Relaxed structures from a DFT study of 1,3-butadiene adsorbed on hydroxylated α-Al2O3(0001), with 15.3 bridging OH per nm²

They can include metastable forms and reference structures, such as a clean host or a free molecule. Learned potentials proposed many of the starting structures, and made any amorphous part.

The free adsorbate (C4H6), relaxed in r2SCAN+rVV10:
10
C4H6
C -1.681 0.141 0.736
C -0.658 0.279 -0.111
C 0.658 -0.279 0.111
C 1.682 -0.141 -0.736
H -1.571 -0.415 1.66
H -2.651 0.575 0.532
H -0.795 0.841 -1.032
H 0.794 -0.842 1.031
H 1.572 0.416 -1.66
H 2.651 -0.575 -0.531

A slab (Al49C4H27O84), relaxed in r2SCAN+rVV10 with the first 35 atoms held:
164
Lattice="12.5758 0 0 -6.2879 10.891 0 0 0 28" pbc="T T F"
Al 0.001 0 5
Al 8.085 1.556 5
Al 3.594 3.112 5
Al -0.897 4.668 5
Al 7.187 6.224 5
Al 2.696 7.78 5
Al -1.796 9.335 5
O 11.002 0.59 5.137
O 1.299 1.069 5.137
O 3.871 1.453 5.137
O 6.511 2.146 5.137
O 9.383 2.625 5.137
O -0.621 3.009 5.137
O 2.019 3.702 5.137
O 4.892 4.181 5.137
O 7.464 4.565 5.137
O -2.472 5.258 5.137
O 0.401 5.737 5.137
O 2.972 6.121 5.137
O 5.612 6.814 5.137
O -4.091 7.293 5.137
O -1.519 7.677 5.137
O 1.121 8.369 5.137
O 3.994 8.848 5.137
O 6.565 9.233 5.137
O -3.37 9.925 5.137
O -0.498 10.404 5.137
O 2.074 10.789 5.137
Al 5.391 1.038 6.002
Al 0.899 2.594 6.002
Al 8.984 4.149 6.002
Al 4.492 5.705 6.002
Al 0.001 7.261 6.002
Al -4.49 8.817 6.002
Al 3.594 10.373 6.002
Al 2.696 0.519 6.281
Al 10.78 2.075 6.281
Al 6.289 3.631 6.281
Al 1.797 5.187 6.281
Al -2.694 6.742 6.281
Al 5.391 8.298 6.281
Al 0.899 9.854 6.28
O 4.275 0.065 7.28
O 6.789 0.559 7.278
O 9.598 0.933 7.279
O -0.217 1.621 7.28
O 2.297 2.115 7.276
O 5.107 2.488 7.279
O 7.868 3.177 7.282
O 10.381 3.671 7.279
O 0.614 4.045 7.278
O 3.377 4.733 7.279
O 5.891 5.227 7.278
O 8.699 5.601 7.28
O -1.115 6.289 7.281
O 1.399 6.783 7.278
O 4.208 7.157 7.279
O 6.97 7.845 7.282
O -3.092 8.338 7.279
O -0.283 8.712 7.279
O 2.479 9.401 7.281
O 4.993 9.894 7.279
O -4.774 10.268 7.279
Al -1.796 9.334 8.15
Al 0.002 -0.001 8.15
Al 8.085 1.554 8.152
Al 3.594 3.111 8.151
Al -0.897 4.666 8.151
Al 7.187 6.222 8.153
Al 2.697 7.778 8.15
Al 5.386 1.04 8.611
Al 0.896 2.594 8.611
Al 8.979 4.15 8.612
Al 4.489 5.705 8.612
Al -0.002 7.261 8.611
Al -4.494 8.817 8.612
Al 3.592 10.373 8.611
O 8.362 0.121 9.464
O 11.186 0.478 9.467
O 1.111 0.964 9.464
O 3.863 1.674 9.458
O 6.696 2.031 9.47
O 9.197 2.521 9.467
O -0.623 3.233 9.463
O 2.202 3.591 9.464
O 4.703 4.075 9.461
O 7.461 4.788 9.466
O -2.289 5.146 9.469
O 0.213 5.633 9.466
O 2.97 6.344 9.463
O 5.796 6.701 9.469
O 8.299 7.188 9.469
O -1.521 7.9 9.464
O 1.306 8.257 9.467
O 3.807 8.744 9.466
O 6.565 9.456 9.466
O -3.189 9.811 9.471
O -0.682 10.3 9.465
Al 2.693 0.518 10.39
Al 10.782 2.074 10.385
Al 6.285 3.629 10.39
Al 1.799 5.184 10.386
Al -2.694 6.742 10.386
Al 5.391 8.296 10.387
Al 0.902 9.853 10.382
Al 12.553 0.02 10.72
Al 8.064 1.579 10.723
Al 3.569 3.129 10.721
Al -0.92 4.688 10.723
Al 7.163 6.242 10.726
Al 2.673 7.797 10.722
Al -1.815 9.355 10.719
O 5.114 2.654 11.545
O 6.953 0.44 11.628
H 4.814 0.623 11.61
O 9.607 1.1 11.568
O -0.421 1.542 11.628
O 2.441 2 11.603
H 0.334 2.155 11.643
O 7.664 3.099 11.633
O -2.043 3.555 11.612
H 8.415 3.716 11.65
O 0.621 4.212 11.567
O 3.169 4.651 11.627
O 6.033 5.112 11.606
O 8.707 5.769 11.57
O -1.32 6.211 11.629
O 1.549 6.666 11.611
H -0.563 6.821 11.647
O 4.214 7.323 11.568
O 6.763 7.765 11.632
O -2.935 8.225 11.619
O -0.272 8.879 11.565
O 2.276 9.321 11.628
O 5.141 9.778 11.611
H 3.035 9.929 11.645
O -4.773 10.441 11.581
O -2.211 10.88 11.614
H 3.927 5.259 11.65
H 7.515 8.381 11.659
H 7.402 0.122 12.416
H -1.639 3.266 12.434
H 6.39 4.817 12.447
H 1.95 6.376 12.434
H -2.52 7.919 12.429
H 5.543 9.492 12.434
H 9.78 1.359 12.472
H 2.778 1.754 12.47
H 5.26 2.842 12.474
H 0.794 4.465 12.473
H 8.87 6.031 12.476
H 4.382 7.582 12.473
H -0.095 9.13 12.471
H -4.636 10.768 12.471
H 5.366 0.791 13.777
H -3.044 10.481 14.024
H 6.822 2.669 14.293
C 5.039 1.552 14.482
C 2.912 0.354 14.72
C 5.846 2.584 14.758
C 3.709 1.385 15.027
H 1.923 0.257 15.154
H 5.542 3.368 15.444
H 3.361 2.154 15.715

A slab (Al49C4H27O84), relaxed in r2SCAN+rVV10 with the first 35 atoms held:
164
Lattice="12.5758 0 0 -6.2879 10.891 0 0 0 28" pbc="T T F"
Al 0.001 0 5
Al 8.085 1.556 5
Al 3.594 3.112 5
Al -0.897 4.668 5
Al 7.187 6.224 5
Al 2.696 7.78 5
Al -1.796 9.335 5
O 11.002 0.59 5.137
O 1.299 1.069 5.137
O 3.871 1.453 5.137
O 6.511 2.146 5.137
O 9.383 2.625 5.137
O -0.621 3.009 5.137
O 2.019 3.702 5.137
O 4.892 4.181 5.137
O 7.464 4.565 5.137
O -2.472 5.258 5.137
O 0.401 5.737 5.137
O 2.972 6.121 5.137
O 5.612 6.814 5.137
O -4.091 7.293 5.137
O -1.519 7.677 5.137
O 1.121 8.369 5.137
O 3.994 8.848 5.137
O 6.565 9.233 5.137
O -3.37 9.925 5.137
O -0.498 10.404 5.137
O 2.074 10.789 5.137
Al 5.391 1.038 6.002
Al 0.899 2.594 6.002
Al 8.984 4.149 6.002
Al 4.492 5.705 6.002
Al 0.001 7.261 6.002
Al -4.49 8.817 6.002
Al 3.594 10.373 6.002
Al 2.696 0.519 6.281
Al 10.78 2.075 6.281
Al 6.289 3.631 6.281
Al 1.797 5.187 6.281
Al -2.694 6.742 6.281
Al 5.39 8.299 6.281
Al 0.899 9.854 6.281
O 4.275 0.066 7.281
O 6.789 0.559 7.277
O 9.598 0.932 7.279
O -0.217 1.621 7.282
O 2.297 2.115 7.278
O 5.106 2.489 7.278
O 7.868 3.178 7.279
O 10.382 3.671 7.278
O 0.614 4.045 7.28
O 3.376 4.733 7.281
O 5.89 5.227 7.278
O 8.7 5.601 7.279
O -1.114 6.289 7.282
O 1.399 6.782 7.279
O 4.208 7.156 7.279
O 6.97 7.845 7.281
O -3.092 8.338 7.279
O -0.283 8.712 7.279
O 2.478 9.4 7.28
O 4.992 9.895 7.279
O -4.775 10.268 7.279
Al 8.086 1.556 8.15
Al 3.594 3.11 8.151
Al -0.898 4.666 8.153
Al 7.188 6.222 8.151
Al 2.695 7.778 8.15
Al -1.794 9.334 8.151
Al -6.287 10.89 8.152
Al 5.387 1.038 8.611
Al 0.894 2.594 8.613
Al 8.98 4.15 8.612
Al 4.489 5.705 8.611
Al -0.003 7.261 8.612
Al -4.493 8.817 8.611
Al 3.589 10.374 8.612
O 8.358 0.119 9.463
O 11.183 0.475 9.475
O 1.112 0.964 9.466
O 3.868 1.677 9.463
O 6.693 2.035 9.464
O 9.195 2.52 9.462
O -0.625 3.232 9.466
O 2.202 3.589 9.469
O 4.705 4.076 9.466
O 7.461 4.789 9.463
O -2.288 5.146 9.468
O 0.213 5.631 9.468
O 2.97 6.344 9.464
O 5.796 6.701 9.468
O 8.298 7.188 9.467
O -1.52 7.9 9.467
O 1.302 8.255 9.47
O 3.808 8.744 9.465
O 6.564 9.456 9.465
O -3.187 9.813 9.468
O -0.685 10.299 9.466
Al 2.697 0.518 10.385
Al 10.776 2.073 10.392
Al 6.289 3.629 10.385
Al 1.797 5.185 10.387
Al -2.694 6.74 10.388
Al 5.391 8.297 10.383
Al 0.898 9.852 10.393
Al 12.554 0.022 10.724
Al 8.059 1.573 10.719
Al 3.571 3.132 10.723
Al -0.921 4.687 10.725
Al 7.163 6.242 10.722
Al 2.674 7.797 10.72
Al -1.819 9.355 10.721
O 6.937 0.443 11.609
H 4.825 0.599 11.646
O 9.599 1.109 11.571
O -0.419 1.544 11.628
O 2.448 1.998 11.612
H 0.331 2.163 11.645
O 5.113 2.655 11.566
O 7.66 3.096 11.626
O -2.053 3.559 11.605
H 8.416 3.708 11.647
O 0.621 4.21 11.57
O 3.171 4.653 11.629
O 6.039 5.11 11.611
H 3.926 5.266 11.65
O 8.704 5.768 11.569
O -1.322 6.208 11.632
O 1.551 6.666 11.614
O 4.217 7.323 11.566
O 6.766 7.766 11.629
O -2.944 8.223 11.611
H 7.524 8.374 11.645
O -0.282 8.884 11.582
O 2.276 9.318 11.619
O 5.152 9.776 11.628
H 3.016 9.947 11.633
O -4.766 10.434 11.568
O -2.218 10.877 11.628
H -0.569 6.824 11.658
H 2.851 1.71 12.434
H 6.44 4.82 12.434
H 1.956 6.373 12.433
H -2.542 7.937 12.435
H 5.596 9.458 12.419
H 7.317 0.195 12.459
H 9.709 1.426 12.471
H 5.287 2.907 12.472
H -1.707 3.28 12.456
H 0.788 4.47 12.475
H 8.871 6.028 12.474
H 4.385 7.582 12.472
H -0.136 9.213 12.469
H -4.592 10.694 12.472
H 3.422 10.286 13.84
H 11.345 1.254 14.05
H 1.294 9.273 14.381
C 2.738 10.8 14.511
C 10.64 1.748 14.712
C 1.558 10.238 14.796
C 9.458 1.195 15.015
H 10.923 2.715 15.11
H 0.843 10.723 15.453
H 8.763 1.724 15.664

A slab (Al49C4H27O84), relaxed in r2SCAN+rVV10 with the first 35 atoms held:
164
Lattice="12.5758 0 0 -6.2879 10.891 0 0 0 28" pbc="T T F"
Al 0.001 0 5
Al 8.085 1.556 5
Al 3.594 3.112 5
Al -0.897 4.668 5
Al 7.187 6.224 5
Al 2.696 7.78 5
Al -1.796 9.335 5
O 11.002 0.59 5.137
O 1.299 1.069 5.137
O 3.871 1.453 5.137
O 6.511 2.146 5.137
O 9.383 2.625 5.137
O -0.621 3.009 5.137
O 2.019 3.702 5.137
O 4.892 4.181 5.137
O 7.464 4.565 5.137
O -2.472 5.258 5.137
O 0.401 5.737 5.137
O 2.972 6.121 5.137
O 5.612 6.814 5.137
O -4.091 7.293 5.137
O -1.519 7.677 5.137
O 1.121 8.369 5.137
O 3.994 8.848 5.137
O 6.565 9.233 5.137
O -3.37 9.925 5.137
O -0.498 10.404 5.137
O 2.074 10.789 5.137
Al 5.391 1.038 6.002
Al 0.899 2.594 6.002
Al 8.984 4.149 6.002
Al 4.492 5.705 6.002
Al 0.001 7.261 6.002
Al -4.49 8.817 6.002
Al 3.594 10.373 6.002
Al 2.695 0.519 6.281
Al 10.78 2.075 6.281
Al 6.288 3.631 6.281
Al 1.797 5.187 6.281
Al -2.694 6.742 6.281
Al 5.39 8.298 6.281
Al 0.899 9.854 6.281
O 4.275 0.065 7.281
O 6.789 0.559 7.279
O 9.597 0.933 7.279
O -0.217 1.621 7.281
O 2.297 2.115 7.278
O 5.106 2.489 7.279
O 7.868 3.177 7.281
O 10.381 3.671 7.278
O 0.614 4.045 7.278
O 3.377 4.732 7.28
O 5.891 5.226 7.278
O 8.699 5.601 7.279
O -1.116 6.289 7.281
O 1.398 6.783 7.278
O 4.208 7.157 7.278
O 6.97 7.845 7.281
O -3.092 8.338 7.279
O -0.284 8.712 7.279
O 2.478 9.4 7.281
O 4.992 9.894 7.279
O -4.775 10.268 7.279
Al -1.795 9.334 8.15
Al 8.086 1.554 8.151
Al 3.594 3.111 8.151
Al -0.897 4.666 8.151
Al 7.187 6.222 8.15
Al 2.696 7.776 8.151
Al -6.287 10.89 8.152
Al 5.387 1.039 8.611
Al 0.896 2.594 8.612
Al 8.98 4.15 8.611
Al 4.488 5.705 8.612
Al -0.002 7.261 8.611
Al -4.495 8.818 8.611
Al 3.59 10.372 8.612
O 8.36 0.12 9.465
O 11.184 0.477 9.469
O 1.111 0.964 9.466
O 3.868 1.676 9.463
O 6.694 2.033 9.469
O 9.196 2.521 9.467
O -0.624 3.231 9.462
O 2.202 3.589 9.467
O 4.706 4.075 9.465
O 7.461 4.788 9.464
O -2.291 5.144 9.47
O 0.212 5.631 9.464
O 2.968 6.344 9.458
O 5.796 6.701 9.467
O 8.298 7.188 9.466
O -1.519 7.901 9.466
O 1.301 8.258 9.472
O 3.806 8.743 9.467
O 6.563 9.456 9.464
O -3.187 9.813 9.467
O -0.684 10.301 9.467
Al 2.694 0.518 10.387
Al 10.78 2.074 10.385
Al 6.288 3.629 10.387
Al 1.796 5.183 10.393
Al -2.696 6.74 10.385
Al 5.391 8.296 10.389
Al 0.9 9.852 10.387
Al 12.553 0.02 10.724
Al 8.063 1.577 10.722
Al 3.57 3.132 10.722
Al -0.919 4.686 10.722
Al 7.163 6.243 10.721
Al 2.674 7.796 10.72
Al -1.821 9.356 10.718
O 6.942 0.442 11.615
H 4.814 0.608 11.649
O 9.603 1.101 11.57
O -0.422 1.543 11.629
O 2.443 1.999 11.606
H 0.331 2.159 11.65
O 5.112 2.653 11.568
O 7.661 3.097 11.63
O -2.039 3.554 11.62
O 0.618 4.217 11.572
O 3.171 4.651 11.626
O 6.039 5.11 11.61
O 8.704 5.767 11.572
O -1.321 6.214 11.623
O 1.554 6.664 11.602
H -0.566 6.827 11.623
O 4.216 7.32 11.561
O 6.764 7.764 11.63
O -2.945 8.223 11.609
H 7.516 8.38 11.65
O -0.284 8.887 11.588
O 2.274 9.319 11.631
O 5.139 9.779 11.61
H 3.03 9.931 11.648
O -4.769 10.433 11.568
O -2.22 10.876 11.629
H 8.412 3.713 11.655
H 3.922 5.268 11.652
H 7.357 0.162 12.435
H 2.826 1.724 12.441
H -1.608 3.251 12.423
H 6.434 4.825 12.437
H 1.946 6.38 12.432
H -2.544 7.941 12.434
H 5.53 9.487 12.437
H 9.768 1.374 12.472
H 5.276 2.915 12.473
H 0.753 4.489 12.483
H 8.858 6.048 12.473
H 4.376 7.531 12.48
H -0.162 9.239 12.47
H -4.6 10.691 12.473
H 0.055 6.89 13.786
H 2.131 8.246 13.967
H -1.233 4.921 14.33
C 0.442 6.183 14.515
C 2.474 7.548 14.726
C -0.274 5.091 14.805
C 1.741 6.484 15.08
H 3.441 7.733 15.177
H 0.079 4.354 15.518
H 2.126 5.785 15.819

A slab (Al49C4H27O84), relaxed in r2SCAN+rVV10 with the first 35 atoms held:
164
Lattice="12.5758 0 0 -6.2879 10.891 0 0 0 28" pbc="T T F"
Al 0.001 0 5
Al 8.085 1.556 5
Al 3.594 3.112 5
Al -0.897 4.668 5
Al 7.187 6.224 5
Al 2.696 7.78 5
Al -1.796 9.335 5
O 11.002 0.59 5.137
O 1.299 1.069 5.137
O 3.871 1.453 5.137
O 6.511 2.146 5.137
O 9.383 2.625 5.137
O -0.621 3.009 5.137
O 2.019 3.702 5.137
O 4.892 4.181 5.137
O 7.464 4.565 5.137
O -2.472 5.258 5.137
O 0.401 5.737 5.137
O 2.972 6.121 5.137
O 5.612 6.814 5.137
O -4.091 7.293 5.137
O -1.519 7.677 5.137
O 1.121 8.369 5.137
O 3.994 8.848 5.137
O 6.565 9.233 5.137
O -3.37 9.925 5.137
O -0.498 10.404 5.137
O 2.074 10.789 5.137
Al 5.391 1.038 6.002
Al 0.899 2.594 6.002
Al 8.984 4.149 6.002
Al 4.492 5.705 6.002
Al 0.001 7.261 6.002
Al -4.49 8.817 6.002
Al 3.594 10.373 6.002
Al 2.696 0.519 6.281
Al 10.78 2.075 6.281
Al 6.289 3.631 6.281
Al 1.797 5.187 6.281
Al -2.694 6.742 6.281
Al 5.39 8.298 6.281
Al 0.899 9.854 6.281
O 4.275 0.065 7.281
O 6.789 0.558 7.278
O 9.598 0.933 7.279
O -0.216 1.621 7.281
O 2.297 2.115 7.279
O 5.106 2.488 7.278
O 7.869 3.177 7.279
O 10.382 3.671 7.278
O 0.615 4.045 7.279
O 3.376 4.733 7.281
O 5.89 5.227 7.277
O 8.7 5.601 7.278
O -1.114 6.289 7.28
O 1.399 6.782 7.279
O 4.207 7.157 7.279
O 6.97 7.845 7.28
O -3.093 8.338 7.279
O -0.283 8.712 7.279
O 2.479 9.401 7.28
O 4.992 9.894 7.279
O -4.775 10.268 7.279
Al 7.188 6.222 8.15
Al 2.696 7.779 8.149
Al 0.002 -0.001 8.15
Al 8.085 1.555 8.151
Al 3.595 3.111 8.152
Al -0.897 4.666 8.151
Al -1.795 9.333 8.152
Al 5.387 1.038 8.611
Al 0.896 2.595 8.612
Al 8.98 4.15 8.611
Al 4.489 5.705 8.611
Al -0.004 7.261 8.612
Al -4.494 8.817 8.611
Al 3.591 10.375 8.611
O 8.36 0.121 9.464
O 11.186 0.478 9.469
O 1.113 0.965 9.467
O 3.869 1.676 9.465
O 6.694 2.033 9.466
O 9.197 2.52 9.465
O -0.622 3.232 9.464
O 2.202 3.589 9.471
O 4.702 4.073 9.462
O 7.46 4.788 9.457
O -2.288 5.145 9.467
O 0.215 5.632 9.467
O 2.973 6.345 9.467
O 5.793 6.705 9.468
O 8.296 7.187 9.466
O -1.522 7.899 9.464
O 1.304 8.258 9.467
O 3.807 8.745 9.466
O 6.564 9.456 9.466
O -3.188 9.812 9.471
O -0.685 10.299 9.466
Al 2.697 0.517 10.387
Al 10.78 2.075 10.388
Al 6.289 3.629 10.385
Al 1.798 5.185 10.388
Al -2.697 6.738 10.391
Al 5.39 8.297 10.386
Al 0.899 9.854 10.386
Al 12.554 0.022 10.72
Al 8.062 1.579 10.722
Al 3.572 3.132 10.724
Al -0.921 4.688 10.723
Al 7.165 6.238 10.719
Al 2.67 7.8 10.718
Al -1.819 9.353 10.724
O 6.938 0.444 11.609
H 4.823 0.599 11.648
O 9.603 1.099 11.569
O -0.422 1.542 11.629
O 2.45 1.997 11.615
O 5.113 2.653 11.569
O 7.657 3.097 11.625
O -2.045 3.555 11.609
O 0.622 4.211 11.57
O 3.174 4.654 11.633
O 6.026 5.11 11.581
H 3.932 5.265 11.646
O 8.704 5.767 11.565
O -1.32 6.209 11.629
O 1.549 6.667 11.611
H -0.567 6.825 11.648
O 4.208 7.335 11.586
O 6.766 7.766 11.628
O -2.943 8.221 11.61
H 7.523 8.377 11.633
O -0.276 8.878 11.567
O 2.272 9.322 11.628
O 5.145 9.779 11.614
H 3.021 9.941 11.646
O -4.771 10.436 11.576
O -2.218 10.875 11.63
H 0.328 2.16 11.651
H 8.4 3.723 11.658
H 7.335 0.159 12.435
H 2.86 1.71 12.434
H -1.652 3.274 12.439
H 6.358 4.854 12.446
H 1.954 6.38 12.433
H -2.554 7.911 12.431
H 5.56 9.499 12.433
H 9.768 1.365 12.472
H 5.304 2.909 12.471
H 0.783 4.479 12.474
H 8.855 5.991 12.486
H 4.317 7.687 12.47
H -0.109 9.137 12.473
H -4.614 10.734 12.471
H 6.222 6.701 13.851
H -4.305 8.01 14.023
H 4.857 4.773 14.476
C 6.605 5.96 14.55
C -3.9 7.258 14.692
C 5.857 4.899 14.876
C 7.95 6.187 15.032
H -2.895 7.407 15.068
H 6.228 4.135 15.551
H 8.369 5.435 15.697
